Relaxed structures from a DFT study of an As dangling bond (backed by one Al, one Ga and one In) near the interface of Al2O3 on As-terminated In0.5Ga0.5As(001)

They can include metastable forms and reference structures, such as a clean host or a free molecule. Learned potentials proposed many of the starting structures, and made any amorphous part.

A reaction's end (Al58As56Ga24H6In24NO81, net moment 1 μB), relaxed in HSE06:
250
Lattice="11.849 0 0 0 11.7451 0 -0.5169 -0.4714 31.2563" pbc="T T T"
As 4.123 4.928 0.179
As 0.97 0.677 0.252
As 8.295 7.723 0.284
As 8.4 1.835 0.377
As 10.651 4.725 0.403
N 5.599 6.141 0.477
As 0.629 6.421 0.498
As 3.843 9.681 0.6
As 9.761 9.642 0.66
H 2.838 8.611 0.942
H 6.256 5.649 1.086
In 5.919 2.744 1.287
In 11.775 2.664 1.6
In 5.894 8.362 1.604
Ga 2.674 11.609 1.767
Ga 8.697 11.61 1.813
Ga 2.607 5.715 1.93
Ga 9.08 5.853 1.897
In 11.742 8.521 1.938
As 4.281 1.356 2.977
As 7.379 4.29 3.003
As 10.18 1.286 3.236
As 7.302 10.049 3.186
As 1.442 4.056 3.286
As 4.146 7.171 3.276
As 1.463 10.076 3.318
As 10.19 7.213 3.557
Ga 8.726 2.774 4.58
In 5.779 5.633 4.64
In 5.729 11.593 4.596
Ga 2.941 2.711 4.652
In -0.072 5.576 4.806
Ga 2.839 8.633 4.775
Ga 8.69 8.704 4.785
In 11.697 11.556 4.76
As 1.526 1.274 6.143
As 7.351 1.306 6.076
As 7.315 7.16 6.148
As 4.227 4.185 6.167
As 10.051 4.184 6.17
As 1.471 7.145 6.21
As 4.2 10.145 6.172
As 10.094 10.118 6.23
In 5.804 2.726 7.645
In 11.722 2.729 7.59
Ga 2.839 5.67 7.622
Ga 8.705 5.711 7.613
In 5.768 8.647 7.645
Ga 8.715 11.618 7.607
In 11.693 8.608 7.668
Ga 2.83 11.57 7.663
As 4.196 1.285 9.136
As 10.104 1.298 9.073
As 1.435 4.232 9.073
As 7.353 4.252 9.104
As 4.173 7.15 9.085
As 10.063 7.16 9.116
As 1.446 10.101 9.113
As 7.366 10.143 9.089
Ga 2.806 2.782 10.548
Ga 8.755 2.788 10.525
In 5.733 5.7 10.588
In 11.656 5.665 10.558
Ga 2.8 8.593 10.557
Ga 8.717 8.68 10.574
In -0.164 11.579 10.56
In 5.797 11.574 10.619
As 1.4 1.361 12.003
As 7.392 1.381 12.031
As 1.383 7.145 12.014
As 7.316 7.204 12.02
As 4.209 10.028 12.007
As 4.147 4.223 12.073
As 10.099 4.182 12.061
As 10.102 10.142 12.057
Ga 2.812 -0.174 13.311
Ga 8.673 5.691 13.41
Ga 8.783 -0.039 13.495
Ga 2.69 5.653 13.499
In -0.167 8.632 13.515
In -0.152 2.767 13.614
In 5.813 2.817 13.562
In 5.766 8.616 13.612
As 4.147 1.24 14.801
As 1.437 10.236 14.824
As 9.983 7.128 14.876
As 7.418 10.257 14.899
As 4.02 7.102 14.953
As 7.319 4.407 15.061
As 10.139 1.329 15.161
As 1.388 4.237 15.153
Ga 8.794 8.771 16.316
Ga 2.854 8.85 16.285
In 5.631 -0.212 16.368
Ga 2.779 2.514 16.42
Ga 8.704 2.928 16.474
In 11.528 5.781 16.491
In -0.074 -0.241 16.615
In 5.525 5.707 16.591
As 0.746 7.974 17.5
As 6.577 7.973 17.509
H 8.421 0.326 17.741
As 2.131 0.566 17.796
As 7.312 1.361 17.759
As 4.558 3.502 17.776
As 10.649 9.465 17.92
As 4.678 9.599 17.863
As 9.969 4.525 18.247
H 1.069 7.681 18.951
Al 2.987 3.973 19.441
O 9.582 -0.22 19.739
O 1.387 4.682 19.747
O 6.861 5.921 19.833
Al -0.187 3.763 19.86
Al 6.898 7.867 19.907
O -0.029 1.977 19.953
Al 8.615 5.736 19.983
Al 1.544 1.069 20.08
Al 7.443 1.758 20.183
O 6.92 9.639 20.187
O 4.502 0.379 20.312
O 8.752 7.511 20.403
Al 10.375 1.073 20.496
O 9.105 2.357 20.52
Al 8.308 10.695 20.513
O 3.8 5.192 20.551
Al 5.604 10.845 20.615
Al 4.484 1.994 20.743
O 2.721 2.521 20.66
O 6.086 2.815 20.702
O 7.101 0.187 20.945
Al 5.454 5.773 20.875
Al 2.11 5.867 21.034
O 5.429 7.539 21.082
O 1.094 -0.096 21.283
O 2.611 7.548 21.397
O 11.126 3.878 21.585
O 8.723 4.983 21.613
O 0.371 6.409 21.585
Al 9.81 8.279 21.665
O -0.339 8.91 21.84
O 9.105 9.909 21.882
Al 9.305 3.341 22.014
Al 4.119 8.345 22.001
O 4.709 10.063 22.008
O 10.467 0.773 22.275
O 6.216 5.15 22.4
Al 1.057 7.877 22.372
Al 0.605 10.423 22.366
O 4.4 2.682 22.483
Al 6.16 3.349 22.452
O 1.97 4.789 22.489
Al 0.169 5.008 22.613
O 7.771 2.572 22.657
Al 2.697 3.218 22.703
Al 7.896 5.92 22.927
O 9.249 7.196 22.987
O 1.894 9.424 23.022
Al 9.69 10.894 23.228
Al 11.393 1.881 23.31
O 1.22 2.462 23.279
Al 4.764 11.006 23.572
O 10.077 3.026 23.666
O 4.076 7.744 23.706
O 5.859 0.769 23.764
O 11.367 10.755 23.817
O 8.442 0.078 24.041
O 3.509 0.546 24.107
Al 7.422 1.53 24.051
O 1.215 7.318 24.067
O 7.059 7.089 24.208
O 6.096 3.163 24.303
O 11.411 5.199 24.294
Al 4.612 1.968 24.442
O 8.282 4.88 24.395
O 6.098 10.038 24.363
Al 2.55 8.591 24.544
O 9.003 9.483 24.516
O 3.204 3.324 24.595
Al 8.764 7.76 24.611
Al 5.368 7.196 24.762
O 3.729 9.995 24.836
Al 9.934 4.311 24.886
O -0.038 1.427 24.977
Al 7.669 10.492 24.962
Al 6.655 4.619 25.12
Al 1.504 2.425 25.172
O 5.1 5.491 25.265
Al 0.795 6.098 25.289
Al -0.158 -0.245 25.384
Al 2.987 -0.265 25.652
Al 3.567 4.641 25.785
O 7.82 1.668 25.871
O 2.456 5.94 25.907
O 1.322 10.781 25.933
O 9.524 7.027 25.954
Al 5.282 9.867 25.976
O 0.951 3.729 26.19
O 2.426 1.339 26.255
O 4.912 2.027 26.276
O 5.303 8.106 26.287
O 2.194 8.479 26.307
O 9.822 3.468 26.432
O 10.306 0.088 26.477
Al 9.468 1.686 26.609
O 7.062 10.271 26.593
O 6.798 4.095 26.77
O 4.385 11.147 26.848
Al 6.509 2.337 26.878
O 0.272 6.748 26.854
Al 10.571 7.575 27.216
O 11.115 9.28 27.255
Al 1.096 9.59 27.326
O 3.422 3.9 27.434
Al 2.103 7.016 27.435
Al 3.44 2.085 27.508
Al 1.074 3.698 27.93
Al 5.188 7.64 28.013
Al 10.593 10.853 27.976
O 3.785 6.59 28.21
Al 9.655 3.734 28.291
Al 6.727 4.876 28.344
Al 7.649 10.057 28.258
O 9.317 1.97 28.362
O 6.551 6.608 28.45
O 8.348 8.501 28.402
O 0.433 11.153 28.378
O 6.835 2.107 28.585
O 1.795 2.162 28.592
O 11.321 4.13 28.646
Al 4.729 11.296 28.601
O 1.626 5.348 28.654
O 1.743 8.482 28.654
O 4.695 9.183 28.736
O 9.015 11.143 28.686
O 8.437 4.948 28.753
O 10.332 6.786 28.807
O 4.391 1.386 28.854
Al 3.539 4.971 28.948
O 6.504 11.229 28.997
Al 8.435 6.892 29.101
O 5.332 4.19 29.162
O 2.966 11.068 29.164
Al 1.528 0.486 29.341
Al 7.984 0.836 29.265
Al -0.121 5.745 29.341
Al 3.06 9.307 29.493
Al 5.491 2.464 29.762
H 9.654 9.43 30.494
H 5.576 5.771 30.853
